Relaxed crystal structures

Mg2TeSe (P63/mmc), relaxed in r2SCAN+rVV10:
{"group": "P6_3/mmc", "cell": {"a": 4.031, "c": 13.137}, "sites": [["Mg", "4f", "1/3", "2/3", 0.1168], ["Se", "2a", 0, 0, 0], ["Te", "2d", "1/3", "2/3", 0.75]]}

MgBe4TeSe4 (I-4), relaxed in r2SCAN+rVV10:
{"group": "I-4", "cell": {"a": 8.513, "c": 5.438}, "sites": [["Te", "2a", 0, 0, 0], ["Se", "8g", 0.2125, 0.3907, -0.0298], ["Mg", "2c", 0, 0.5, 0.25], ["Be", "8g", 0.2038, 0.8954, 0.2695]]}
